Relaxed structures from a DFT study of an O vacancy near the interface of Al2O3 on GaN(0001)

They can include metastable forms and reference structures, such as a clean host or a free molecule. Learned potentials proposed many of the starting structures, and made any amorphous part.

A periodic cell (Al104Ga150H8N150O157), relaxed in HSE06:
569
Lattice="11.037 11.47 0 -11.92 11.47 0 -0.3313 -0.3754 23.6772" pbc="T T T"
N 0.791 10.087 0.04
N 5.164 14.708 0.047
N -4.056 16.972 0.042
N 0.356 21.561 0.038
N 2.528 4.012 0.068
N -0.521 4.785 0.136
N -3.608 5.499 0.063
N -3.177 13.931 0.119
N 8.311 13.928 0.136
N 2.092 15.47 0.076
N -0.962 16.258 0.135
N 0.342 1.691 0.2
N 4.75 6.274 0.176
N -4.519 8.558 0.162
N 6.967 8.558 0.151
N -7.576 9.372 0.192
N 3.908 9.374 0.179
N -5.381 11.647 0.243
N 6.101 11.645 0.244
N -0.105 13.159 0.201
N 4.296 17.741 0.164
N 1.684 7.068 0.259
N -1.436 7.836 0.304
N -2.325 10.893 0.29
N 9.162 10.893 0.277
N 1.243 18.534 0.257
N -1.87 19.305 0.285
Ga -8.932 10.634 0.746
Ga 2.544 10.631 0.736
Ga 4.716 12.942 0.7
Ga -6.759 12.96 0.677
Ga -9.757 13.673 0.701
Ga 1.717 13.665 0.708
Ga -4.564 15.213 0.676
Ga 6.938 15.217 0.712
Ga -7.61 15.944 0.749
Ga -0.992 3.01 0.786
Ga 1.23 5.246 0.801
Ga -1.898 6.007 0.814
Ga -4.928 6.749 0.768
Ga 3.481 7.583 0.818
Ga 0.34 8.359 0.839
Ga -5.812 9.832 0.833
Ga 5.671 9.829 0.826
Ga -0.515 11.338 0.802
Ga -1.444 14.48 0.779
Ga 3.867 15.954 0.767
Ga 0.791 16.713 0.802
Ga -2.342 17.479 0.804
Ga -5.361 18.225 0.772
Ga 3.04 19.049 0.82
Ga -0.097 19.83 0.833
Ga -0.949 22.81 0.799
Ga -2.798 9.087 0.892
Ga 8.69 9.087 0.879
Ga -3.62 12.205 0.858
Ga 7.864 12.199 0.858
N 2.115 2.208 2.673
N -0.972 2.976 2.734
N 4.307 4.495 2.712
N 1.231 5.267 2.745
N -4.95 6.79 2.734
N 6.533 6.791 2.732
N -8.938 10.628 2.711
N 2.54 10.627 2.704
N -0.525 11.377 2.744
N -6.734 12.918 2.668
N 4.742 12.912 2.679
N 1.671 13.675 2.677
N -1.418 14.446 2.728
N -4.523 15.204 2.678
N 6.96 15.202 2.698
N 3.864 15.965 2.724
N 0.789 16.735 2.745
N -0.964 22.848 2.741
N -1.863 6.019 2.764
N 3.438 7.569 2.755
N 0.354 8.335 2.773
N -2.757 9.095 2.814
N 8.726 9.094 2.803
N -5.832 9.86 2.769
N 5.649 9.857 2.762
N -3.632 12.167 2.784
N 7.849 12.163 2.784
N -2.306 17.489 2.754
N 2.995 19.038 2.759
N -0.087 19.804 2.768
Ga -8.486 12.411 3.344
Ga 2.988 12.407 3.349
Ga -6.279 14.691 3.333
Ga 5.199 14.689 3.34
Ga 0.359 1.7 3.362
Ga 2.551 3.981 3.362
Ga -0.533 4.755 3.392
Ga -3.637 5.507 3.368
Ga 4.764 6.278 3.355
Ga 1.674 7.048 3.393
Ga -1.42 7.808 3.395
Ga -4.525 8.571 3.408
Ga 6.959 8.571 3.403
Ga -7.61 9.361 3.375
Ga 3.869 9.362 3.371
Ga 0.796 10.116 3.403
Ga -2.3 10.888 3.403
Ga 9.183 10.885 3.4
Ga -5.413 11.66 3.371
Ga 6.069 11.655 3.373
Ga -0.088 13.17 3.363
Ga -3.194 13.959 3.376
Ga 8.291 13.955 3.381
Ga 2.106 15.448 3.367
Ga -0.977 16.223 3.389
Ga -4.078 16.973 3.362
Ga 4.321 17.749 3.364
Ga 1.232 18.517 3.395
Ga -1.86 19.277 3.39
Ga 0.356 21.585 3.402
N 0.35 1.693 5.319
N 2.542 3.985 5.321
N -0.534 4.751 5.344
N -3.631 5.519 5.319
N 4.76 6.292 5.31
N 1.665 7.043 5.341
N -1.416 7.81 5.344
N 6.968 8.588 5.346
N -7.613 9.357 5.326
N 3.866 9.358 5.322
N 0.784 10.107 5.346
N 9.186 10.88 5.346
N -5.403 11.653 5.321
N 6.078 11.653 5.32
N -8.495 12.407 5.304
N 2.981 12.407 5.306
N -0.095 13.163 5.32
N -3.181 13.941 5.332
N 8.3 13.94 5.333
N -6.276 14.696 5.295
N 5.2 14.695 5.299
N 2.097 15.453 5.324
N -0.978 16.219 5.342
N -4.071 16.987 5.314
N 4.316 17.76 5.316
N 1.222 18.512 5.343
N -1.857 19.278 5.34
N 0.343 21.575 5.346
N -4.515 8.588 5.351
N -2.295 10.883 5.351
Ga 4.317 4.502 5.926
Ga 6.531 6.796 5.949
Ga 3.433 7.568 5.949
Ga -6.733 12.919 5.95
Ga 4.744 12.918 5.95
Ga 3.872 15.97 5.929
Ga -0.086 -0.085 5.991
Ga 2.106 2.202 5.974
Ga -0.968 2.964 5.978
Ga 1.226 5.262 5.987
Ga -1.867 6.025 5.967
Ga -4.95 6.796 5.954
Ga 0.345 8.322 5.986
Ga -2.735 9.092 5.976
Ga 8.746 9.092 5.974
Ga -5.846 9.871 5.963
Ga 5.635 9.869 5.957
Ga -8.934 10.629 5.975
Ga 2.544 10.629 5.975
Ga -0.531 11.386 5.995
Ga -3.634 12.151 5.968
Ga 7.849 12.151 5.963
Ga 1.66 13.67 5.978
Ga -1.412 14.433 5.982
Ga -4.515 15.209 5.955
Ga 6.964 15.208 5.953
Ga 0.782 16.73 5.99
Ga -2.309 17.494 5.967
Ga 2.989 19.037 5.954
Ga -0.097 19.791 5.988
N 2.097 2.201 7.935
N -0.96 2.954 7.936
N -4.068 3.74 7.902
N 4.315 4.513 7.87
N -1.872 6.021 7.915
N -4.942 6.814 7.898
N 6.541 6.816 7.894
N -8.056 7.572 7.902
N 3.426 7.574 7.898
N 0.347 8.312 7.939
N -2.718 9.09 7.925
N -5.85 9.883 7.911
N 5.632 9.882 7.902
N -8.948 10.627 7.923
N 2.53 10.629 7.922
N -11.995 11.374 7.945
N -3.633 12.138 7.922
N 7.853 12.141 7.913
N -6.746 12.922 7.897
N 4.731 12.92 7.895
N 1.651 13.669 7.938
N -1.403 14.42 7.943
N -4.509 15.211 7.905
N 3.867 15.98 7.872
N -2.314 17.491 7.918
N -0.097 19.782 7.941
N -3.155 20.561 7.924
N 1.217 5.261 7.957
N -0.52 11.374 7.95
N 0.772 16.729 7.961
Ga -2.741 2.455 8.536
Ga 2.572 3.981 8.537
Ga -6.714 6.297 8.49
Ga 4.769 6.303 8.487
Ga -4.505 8.617 8.517
Ga 6.978 8.618 8.514
Ga -7.618 9.361 8.541
Ga 3.863 9.365 8.533
Ga 6.071 11.674 8.548
Ga -3.185 13.922 8.54
Ga -6.288 14.704 8.506
Ga 5.19 14.704 8.504
Ga 2.125 15.447 8.543
Ga 0.345 1.67 8.62
Ga -0.573 4.749 8.574
Ga -3.637 5.528 8.554
Ga 1.677 7.056 8.572
Ga -1.415 7.789 8.58
Ga -10.691 10.083 8.612
Ga 0.788 10.083 8.61
Ga -2.288 10.877 8.58
Ga 9.194 10.881 8.576
Ga -5.415 11.674 8.565
Ga -8.497 12.399 8.578
Ga 2.979 12.401 8.583
Ga -0.095 13.137 8.633
Ga -1.018 16.217 8.58
Ga -4.079 17 8.558
Ga 1.232 18.525 8.575
Ga -1.856 19.259 8.585
N -6.702 6.315 10.412
N 4.784 6.325 10.41
N -4.497 8.667 10.448
N 6.99 8.673 10.445
N -6.294 14.724 10.435
N 5.186 14.724 10.43
N -2.737 2.461 10.471
N 2.602 3.98 10.497
N -0.601 4.746 10.547
N -3.665 5.534 10.514
N -1.411 7.754 10.53
N -7.631 9.369 10.481
N 3.853 9.38 10.469
N -2.267 10.882 10.527
N 9.219 10.89 10.523
N -5.449 11.723 10.519
N 6.05 11.723 10.491
N -8.523 12.392 10.533
N 2.955 12.396 10.538
N -3.183 13.925 10.476
N 2.152 15.445 10.503
N -4.11 17.006 10.521
N -1.853 19.225 10.54
N 0.338 1.638 10.611
N 1.701 7.028 10.557
N -10.68 10.019 10.577
N 0.799 10.015 10.572
N -0.1 13.101 10.633
N -1.049 16.213 10.555
N 1.251 18.498 10.558
Ga -4.089 3.72 11.045
Ga 1.223 5.216 11.001
Ga -4.531 15.19 11.044
Ga 0.778 16.687 11.003
Ga -1.004 2.934 11.139
Ga 4.377 4.563 11.068
Ga -4.97 6.867 11.061
Ga 6.512 6.879 11.073
Ga -7.993 7.58 11.086
Ga 3.493 7.595 11.077
Ga -2.711 9.103 11.092
Ga 8.774 9.116 11.09
Ga -5.856 9.919 11.068
Ga 5.63 9.931 11.052
Ga -1.449 14.397 11.143
Ga 3.929 16.023 11.071
Ga 2.117 2.212 11.17
Ga 0.337 8.233 11.244
Ga -8.943 10.609 11.205
Ga 2.535 10.61 11.2
Ga -3.645 12.141 11.168
Ga 7.84 12.149 11.164
Ga -6.793 13.001 11.182
Ga 4.708 12.987 11.158
Ga 1.679 13.683 11.206
Ga -1.943 6.023 11.262
Ga -11.988 11.277 11.292
Ga -0.514 11.259 11.298
Ga -2.389 17.493 11.27
Ga -0.105 19.707 11.252
H -3.606 12.097 12.706
H 7.879 12.115 12.704
O 1.094 5.013 12.832
O -4.906 7.366 12.828
O 6.593 7.417 12.834
O 0.65 16.511 12.836
O -7.61 7.484 12.889
O 3.902 7.54 12.876
O -2.42 8.936 12.918
O -6.167 9.971 12.882
O 5.326 10.032 12.863
O 4.369 13.37 12.941
O -4.61 14.838 12.867
O 6.874 14.84 12.866
O 4.3 16.22 12.922
O -7.133 16.278 12.912
O -2.83 20.453 12.922
O 1.84 2.427 13.004
O -7.201 13.478 12.953
O 1.405 13.947 13.046
O -1.072 3.007 13.078
O -2.433 6.131 13.12
O 0.221 7.828 13.141
O -0.258 10.67 13.092
O -8.921 10.83 13.088
O 2.539 10.814 13.083
O -1.529 14.478 13.081
O -2.887 17.621 13.133
O -0.682 22.204 13.095
O -0.211 19.335 13.165
Al -3.356 7.649 13.664
Al -6.31 14.808 13.747
Al 5.155 14.758 13.745
Al -3.766 19.165 13.661
Al 0.545 3.555 13.773
Al -6.195 8.357 13.805
Al 5.305 8.431 13.799
Al 0.066 15.066 13.78
Al -2.751 2.913 13.88
Al 4.062 6.107 13.897
Al 0.853 6.371 13.925
Al 4.152 10.943 13.924
Al -3.204 14.376 13.888
Al 3.571 17.519 13.924
Al 0.388 17.855 13.941
Al -7.329 10.857 13.958
Al -0.925 9.164 14.067
Al -1.337 20.7 14.068
Al 1.119 11.065 14.312
Al -10.342 11.159 14.307
Al -8.996 13.852 14.433
Al 2.392 13.853 14.54
O 2.456 6.196 14.725
O -3.268 12.795 14.731
O 8.232 12.812 14.75
O -4.533 8.611 14.842
O 6.985 8.647 14.849
O -0.736 16.705 14.826
O 1.972 17.666 14.774
O -0.263 5.269 14.858
Al -2.11 5.745 14.888
Al -2.589 17.219 14.911
O -7.239 9.394 14.986
O 4.271 9.466 14.963
O -6.382 11.935 14.981
O 5.123 11.948 15.001
O 3.68 15.037 15.015
O -7.769 15.069 14.995
O -6.398 6.84 15.05
O 5.085 6.902 15.064
O -1.839 7.628 15.094
O -2.27 19.106 15.104
O 0.441 0.796 15.203
O -2.493 4.04 15.166
O 0.682 9.545 15.231
O -2.063 10.225 15.197
O 9.466 10.28 15.228
O -8.85 12.209 15.192
O -0.03 12.204 15.169
O 2.628 12.18 15.187
O -5.247 14.447 15.212
O 6.235 14.453 15.208
O -2.948 15.499 15.178
O 0.277 21.116 15.232
O 1.427 3.131 15.303
Al -1.792 11.941 15.343
Al 9.73 12.012 15.383
O 0.886 14.584 15.358
O -3.914 5.977 15.616
Al -4.898 12.64 15.57
Al 6.605 12.656 15.58
O -4.401 17.42 15.655
Al -3.548 9.636 15.92
Al 7.988 9.657 15.938
Al -4.995 7.306 16.118
Al 6.518 7.348 16.118
Al -4.004 4.256 16.254
Al -4.461 15.696 16.288
Al 2.487 6.522 16.46
O -4.23 11.096 16.54
Al -7.418 12.31 16.483
Al 4.091 12.296 16.468
Al 1.954 17.948 16.526
Al 0.672 2.053 16.624
Al 4.106 9.186 16.648
O 7.27 11.106 16.556
Al 0.125 13.413 16.587
Al -0.629 16.508 16.628
Al -0.115 5.194 16.658
Al -7.426 9.143 16.676
Al -7.591 15.427 16.722
O -1.127 1.572 16.807
O 0.769 6.708 16.793
O 2.666 8.22 16.822
O -1.621 12.89 16.813
Al 3.927 15.423 16.759
O -8.922 8.21 16.854
Al 0.936 8.879 16.862
O 0.289 17.916 16.933
Al 0.537 20.609 16.892
O -1.725 5.865 16.996
Al -1.911 7.632 16.999
O -2.207 17.294 16.952
Al -2.288 19.081 17.023
O -3.548 8.28 17.074
O 7.989 8.289 17.075
O -5.775 12.905 17.18
O 5.716 12.922 17.19
O 3.355 13.799 17.232
O -6.168 8.039 17.348
O -8.105 13.833 17.285
O 5.507 16.058 17.299
O 3.197 5.214 17.396
O 5.36 8.088 17.353
O -0.767 8.896 17.446
O -7.508 10.753 17.448
O -6.011 15.987 17.362
O 2.787 16.673 17.413
O -1.142 20.377 17.436
O 0.153 3.682 17.491
O 3.993 10.769 17.466
O -0.497 14.988 17.504
O -2.972 3.855 17.759
O -3.42 15.286 17.77
Al -1.976 2.466 18.027
Al -2.356 13.924 18.012
Al -4.78 11.837 18.06
Al 6.692 11.836 18.068
O 1.033 12.781 18.058
O -10.414 12.904 18.139
O 1.518 9.762 18.446
O -9.922 9.874 18.478
Al -2.438 5.378 18.722
O 8.05 12.645 18.747
O -3.429 12.653 18.742
Al 2.522 13.637 18.741
Al -2.872 16.835 18.69
Al -8.622 13.797 18.974
O -2.217 18.689 18.99
O -1.811 7.245 19.055
Al -6.406 7.678 19.07
Al 5.073 7.695 19.059
Al -1.25 9.264 19.135
Al -1.638 20.787 19.116
O -5.588 10.818 19.247
Al 1.056 11.338 19.191
Al -10.384 11.469 19.208
Al 5.419 16.009 19.182
Al -6.035 16.114 19.188
O 5.906 10.801 19.253
O -0.66 10.99 19.316
O 1.64 15.093 19.316
O -1.071 22.512 19.299
Al 0.319 3.499 19.358
O 2.154 3.687 19.393
O -0.783 4.979 19.45
Al 2.926 5.333 19.377
O 4.642 6.024 19.394
O 1.642 6.635 19.439
O -7.735 8.823 19.412
O 3.741 8.818 19.436
O -2.824 10.126 19.383
O 8.692 10.128 19.374
Al -7.403 10.657 19.35
Al 4.084 10.659 19.357
Al -0.186 14.958 19.41
O -1.233 16.433 19.441
Al 2.529 16.737 19.355
O -0.927 2.236 19.459
O -6.826 6.032 19.463
O -1.358 13.645 19.495
O 1.246 18.091 19.464
O 2.874 12.05 19.568
O -8.531 12.081 19.599
Al 1.507 19.903 19.643
O -3.96 5.207 19.725
Al 1.932 8.43 19.657
Al -2.081 11.955 19.679
Al 9.428 11.993 19.679
O -7.109 14.752 19.674
O -4.393 16.678 19.702
Al -0.627 18.134 19.8
Al -0.227 6.673 19.854
O 6.493 8.11 19.945
Al -4.397 9.718 19.895
Al 7.117 9.698 19.871
O -4.997 8.125 19.956
O 0.098 8.496 20.114
O -0.322 19.97 20.067
O -10.343 11.199 21.139
O 1.133 11.167 21.133
O 0.528 3.635 21.304
O 3.047 5.161 21.305
O -7.511 10.627 21.323
O 3.966 10.638 21.305
O 0.097 15.103 21.315
O 2.601 16.581 21.285
O -2.611 12.103 21.415
O 8.896 12.114 21.412
O 6.289 13.522 21.408
O -5.183 13.586 21.354
O 2.039 8.639 21.473
O -9.441 8.654 21.465
O 3.049 13.777 21.542
O -6.119 16.259 21.536
O -1.136 17.788 21.548
O -2.522 3.852 21.598
Al -3.887 5.133 21.643
O -0.716 6.311 21.582
O 7.249 9.764 21.639
O -8.51 13.762 21.554
Al -6.681 14.425 21.559
O -2.951 15.335 21.59
O 5.357 16.224 21.631
O -3.476 6.924 21.744
O 4.832 7.651 21.747
O -4.26 9.775 21.661
Al -8.757 11.933 21.68
Al 2.721 11.941 21.658
Al 4.853 14.412 21.745
Al -4.319 16.604 21.651
O -3.897 18.394 21.724
O -1.881 20.735 21.737
Al 2.235 3.654 21.843
O -6.659 7.652 21.759
O -1.471 9.259 21.755
Al 0.467 9.578 21.771
Al 0.043 21.068 21.765
Al -0.878 4.512 21.932
Al -4.861 8.076 21.9
Al 6.635 8.074 21.89
Al -3.572 13.613 21.91
Al 7.914 13.605 21.931
Al 1.814 15.098 21.86
Al -1.309 15.998 21.936
Al 4.478 5.908 21.996
Al -7.821 9.012 22.014
Al 3.663 9.013 21.997
Al 4.025 17.369 21.962
Al -2.725 10.48 22.149
Al 8.776 10.482 22.134
Al -2.286 18.997 22.135
Al -1.87 7.525 22.158
H -0.015 1.299 22.859
H 1.349 6.72 22.919
H -5.673 11.237 22.901
H 5.806 11.251 22.902
H -0.461 12.763 22.859
H 0.909 18.185 22.916
N 2.652 11.99 23.644
N -8.826 11.988 23.655
N -6.659 14.342 23.657
